Relaxed crystal structures

TiIrGe (Pnma), no spin, relaxed in r2SCAN:
{"group": "Pnma", "cell": {"a": 6.295, "b": 3.943, "c": 7.363}, "sites": [["Ti", "4c", 0.0273, 0.25, 0.188], ["Ir", "4c", 0.1535, 0.25, 0.5611], ["Ge", "4c", 0.2597, 0.25, 0.8791]]}

TiPtGe (Pnma), no spin, relaxed in r2SCAN:
{"group": "Pnma", "cell": {"a": 6.406, "b": 3.88, "c": 7.515}, "sites": [["Ti", "4c", 0.0314, 0.25, 0.1819], ["Pt", "4c", 0.1458, 0.25, 0.5647], ["Ge", "4c", 0.245, 0.25, 0.8788]]}

TiRhGe (Pnma), no spin, relaxed in r2SCAN:
{"group": "Pnma", "cell": {"a": 6.308, "b": 3.88, "c": 7.395}, "sites": [["Ti", "4c", 0.0291, 0.25, 0.1946], ["Rh", "4c", 0.1464, 0.25, 0.5665], ["Ge", "4c", 0.2544, 0.25, 0.8841]]}

TiIrGe (Ima2), relaxed in PBEsol:
{"group": "Ima2", "cell": {"a": 7.411, "b": 11.095, "c": 6.495}, "sites": [["Ti", "4b", 0.25, -0.0018, 0], ["Ti", "4b", 0.25, 0.1938, 0.3785], ["Ti", "4b", 0.25, 0.7347, 0.8326], ["Ir", "4a", 0, 0, 0.3307], ["Ir", "8c", 0.051, 0.122, 0.7087], ["Ge", "4b", 0.25, 0.5504, 0.0808], ["Ge", "8c", 0.0048, 0.1677, 0.0789]]}

TiRhSi (Pnma), relaxed in r2SCAN:
{"group": "Pnma", "cell": {"a": 6.258, "b": 3.804, "c": 7.222}, "sites": [["Ti", "4c", 0.0238, 0.25, 0.1838], ["Rh", "4c", 0.1515, 0.25, 0.5648], ["Si", "4c", 0.269, 0.25, 0.8797]]}

TiRuSi (Ima2), relaxed in r2SCAN:
{"group": "Ima2", "cell": {"a": 7.056, "b": 11.141, "c": 6.458}, "sites": [["Ti", "4b", 0.25, 0.004, 0], ["Ti", "4b", 0.25, 0.2238, 0.3526], ["Ti", "4b", 0.25, 0.6954, 0.8797], ["Ru", "4a", 0, 0, 0.3294], ["Ru", "8c", 0.035, 0.6263, 0.2071], ["Si", "4b", 0.25, 0.031, 0.5902], ["Si", "8c", 0.0072, 0.6675, 0.5786]]}

TiWSi (P-62m), no spin, relaxed in r2SCAN:
{"group": "P-62m", "cell": {"a": 6.902, "c": 3.269}, "sites": [["Ti", "3f", 0.3915, 0, 0], ["W", "3g", 0.7357, 0, 0.5], ["Si", "1a", 0, 0, 0], ["Si", "2d", "1/3", "2/3", 0.5]]}

TiOsSi (Ima2), relaxed in r2SCAN:
{"group": "Ima2", "cell": {"a": 7.091, "b": 11.164, "c": 6.471}, "sites": [["Ti", "4b", 0.25, 0.0035, 0], ["Ti", "4b", 0.25, 0.2241, 0.3521], ["Ti", "4b", 0.25, 0.6961, 0.8777], ["Os", "4a", 0, 0, 0.3287], ["Os", "8c", 0.0358, 0.6269, 0.2075], ["Si", "4b", 0.25, 0.0322, 0.5905], ["Si", "8c", 0.0072, 0.6673, 0.579]]}

Ti2WB2 (P4/mbm), no spin, relaxed in r2SCAN:
{"group": "P4/mbm", "cell": {"a": 6.017, "c": 3.174}, "sites": [["Ti", "4g", 0.1815, 0.6815, 0], ["W", "2b", 0, 0, 0.5], ["B", "4h", 0.3927, 0.8927, 0.5]]}
